Relaxed surfaces of Cu2In2SeS3 (C2)

Miller indices refer to the conventional cell with roughly a = 12.7 Å, b = 5.7 Å, c = 5.6 Å, beta = 116.2°. A slab's termination, or an adsorbate's site, needn't be the most stable one. Unless it was free, the lattice is the bulk crystal's, which may come from another functional.

A (110) slab (6 Cu, 6 In, 9 S and 3 Se atoms), relaxed in r2SCAN with the first 10 atoms held:
24
Lattice="5.5863 0 0 -2.7816 6.289 0 0 0 28.8932" pbc="T T F"
Se 0 1.921 11.704
Cu 1.489 3.823 12.179
S 0.149 5.598 12.776
Cu 4.098 1.15 13.506
S 2.793 3.005 13.888
In -1.419 4.956 14.617
S -0.149 0.552 15.282
In 1.419 2.407 15.883
Se 0 4.408 16.714
Cu 4.27 0.021 17.189
S -0.057 3.176 7.519
Cu 1.414 1.741 8.077
Cu 1.099 4.562 8.793
S 2.91 0.431 8.892
In 4.274 2.489 9.511
S 2.715 4.331 10.296
In -1.346 6.234 10.873
S 2.908 1.786 17.799
Cu -1.453 3.588 18.537
S 2.873 5.511 18.854
In 1.367 1.238 19.724
S -0.214 3.011 20.366
In 1.02 5.09 20.386
Se 2.76 0.591 21.768

A (30-1) slab (12 Cu, 12 In, 18 S and 6 Se atoms), relaxed in r2SCAN:
48
Lattice="5.5927 0 0 0 15.8829 0 0 0 24.449" pbc="T T F"
Se 4.246 15.853 6.968
S 4.026 3.745 7.069
S 4.033 7.903 7.088
S 4.18 11.961 7.242
In 5.095 5.75 7.715
Cu 5.193 1.997 7.776
Cu 5.163 13.874 7.824
In 5.169 9.858 7.982
In 2.831 0.064 9.052
S 1.401 2.136 9.132
Cu 3.025 3.845 9.098
Cu 2.978 8.042 9.132
Se 1.582 5.96 9.224
In 2.724 12.087 9.271
S 1.214 14.009 9.336
S 1.534 9.834 9.434
In 5.544 1.965 11.146
S 4.258 8.026 11.083
S 4.043 4.005 11.188
In 0.035 5.916 11.325
Cu 0.086 9.853 11.255
Se 4.372 11.933 11.273
Cu 0.003 14.091 11.293
S 4.107 15.827 11.272
In 2.831 8.064 13.124
Se 1.576 2.047 13.176
Cu 2.882 4.128 13.194
S 1.311 14.036 13.177
Cu 2.8 15.772 13.156
S 1.247 9.976 13.261
In 2.748 12.015 13.303
S 1.462 5.954 13.366
S 4.331 4.146 15.015
S 4.011 15.854 15.113
In 5.52 1.893 15.178
Se 4.378 8.02 15.225
Cu 0.182 5.938 15.317
S 4.197 11.845 15.317
Cu 0.229 10.135 15.351
In 0.035 13.917 15.397
In 2.373 4.122 16.467
Cu 2.366 0.107 16.625
In 2.299 8.23 16.734
Cu 2.397 11.983 16.673
S 1.384 2.019 17.207
S 1.237 6.077 17.361
S 1.23 10.235 17.38
Se 1.45 14.01 17.481

A (110) slab (6 Cu, 6 In, 9 S and 3 Se atoms), relaxed in r2SCAN with the first 10 atoms held:
24
Lattice="5.5863 0 0 -2.7816 6.289 0 0 0 28.9866" pbc="T T F"
Cu 4.098 1.15 11.798
S 2.793 3.005 12.179
In -1.419 4.956 12.909
S -0.149 0.552 13.573
In 1.419 2.407 14.174
Se 0 4.408 15.005
Cu 4.27 0.021 15.48
S 2.931 1.796 16.077
Cu -1.489 3.637 16.807
S 2.793 5.492 17.189
S 2.756 0.514 7.178
In 3.758 2.279 8.41
S 2.574 4.385 8.487
In -1.366 6.106 9.085
Se 0.084 1.896 10.039
Cu 1.528 3.876 10.449
S 0.127 5.602 11.067
In 1.403 1.102 17.925
S -0.052 3.069 18.507
In 1.535 4.875 19.291
Se 2.923 0.699 20.015
Cu 3.996 3.034 20.059
Cu -1.428 5.572 20.832
S 2.66 4.169 21.367

A (11-1) slab (6 Cu, 6 In, 9 S and 3 Se atoms), relaxed in r2SCAN with the first 8 atoms held:
24
Lattice="6.8767 0 0 -2.3427 6.4752 0 0 0 24.4645" pbc="T T F"
S -0.648 4.006 11.122
In 1.687 4.912 11.181
S 4.077 0.935 11.325
Cu 6.242 1.718 11.339
S 0.641 0.942 13.089
Cu 2.865 1.518 13.189
In -1.71 4.925 13.194
Se 2.762 3.973 13.342
S -0.514 4.331 7.122
S 3.969 0.806 7.217
In 6.018 2.061 7.73
Cu 1.417 5.122 7.849
Cu -1.615 4.65 9.078
S 2.968 4.159 9.157
In 2.847 1.665 9.251
Se 0.487 0.661 9.406
S 3.951 0.692 15.06
In 6.255 1.633 15.152
S -0.469 4.144 15.229
Cu 1.735 4.85 15.479
Cu 4.843 5.012 16.54
In 2.619 2.053 16.634
Se 0.501 0.789 17.329
S 2.922 4.303 17.329

A (001) slab (6 Cu, 6 In, 9 S and 3 Se atoms), relaxed in r2SCAN with the first 10 atoms held:
24
Lattice="5.5927 0 0 -2.7964 6.2824 0 0 0 28.7521" pbc="T T F"
S 1.323 0.014 11.564
Cu -0.001 1.795 12.179
S 1.166 3.71 12.688
Cu -0.001 5.625 13.197
S 4.12 1.124 13.811
In 2.687 3.042 14.55
Se -1.272 4.947 15.192
In -0.11 0.569 15.835
S 1.323 2.487 16.573
Cu -0.001 4.268 17.188
S 1.397 1.207 7.351
Cu 2.705 6.111 7.972
Cu 0.382 2.742 8.557
S 1.215 4.851 8.858
In 2.545 0.578 9.428
Se 4.269 2.414 10.18
In 2.704 4.381 10.843
S 1.192 6.189 17.705
Cu 2.694 1.735 18.282
S -1.581 3.608 18.729
In 2.725 5.622 19.625
In 0.282 3.23 20.25
Se 1.628 1.103 20.384
S 1.291 4.993 21.489

A (20-1) slab (6 Cu, 6 In, 9 S and 3 Se atoms), relaxed in r2SCAN with the first 10 atoms held:
24
Lattice="5.5927 0 0 -2.7964 6.2926 0 0 0 28.8878" pbc="T T F"
S -1.473 3.704 11.716
Cu -0.001 1.999 12.171
Se 4.321 0 12.838
Cu 2.796 4.293 13.506
S 1.323 2.588 13.96
In 2.687 0.641 14.743
S -1.63 5.048 15.339
In -0.11 3.162 15.934
S 4.12 1.215 16.717
Cu 2.796 5.802 17.171
Se 4.014 2.423 7.439
Cu -0.034 3.897 8.13
Cu -0.385 1.001 8.857
S 1.441 5.167 9.026
In 2.838 3.114 9.618
S 1.224 1.302 10.35
In -0.121 5.644 10.95
Se 1.499 3.803 17.85
Cu 2.878 1.868 18.559
S 1.413 0.097 18.903
In -0.126 4.367 19.826
In 5.106 0.502 20.384
S 3.896 2.591 20.468
S 1.29 5.078 21.674
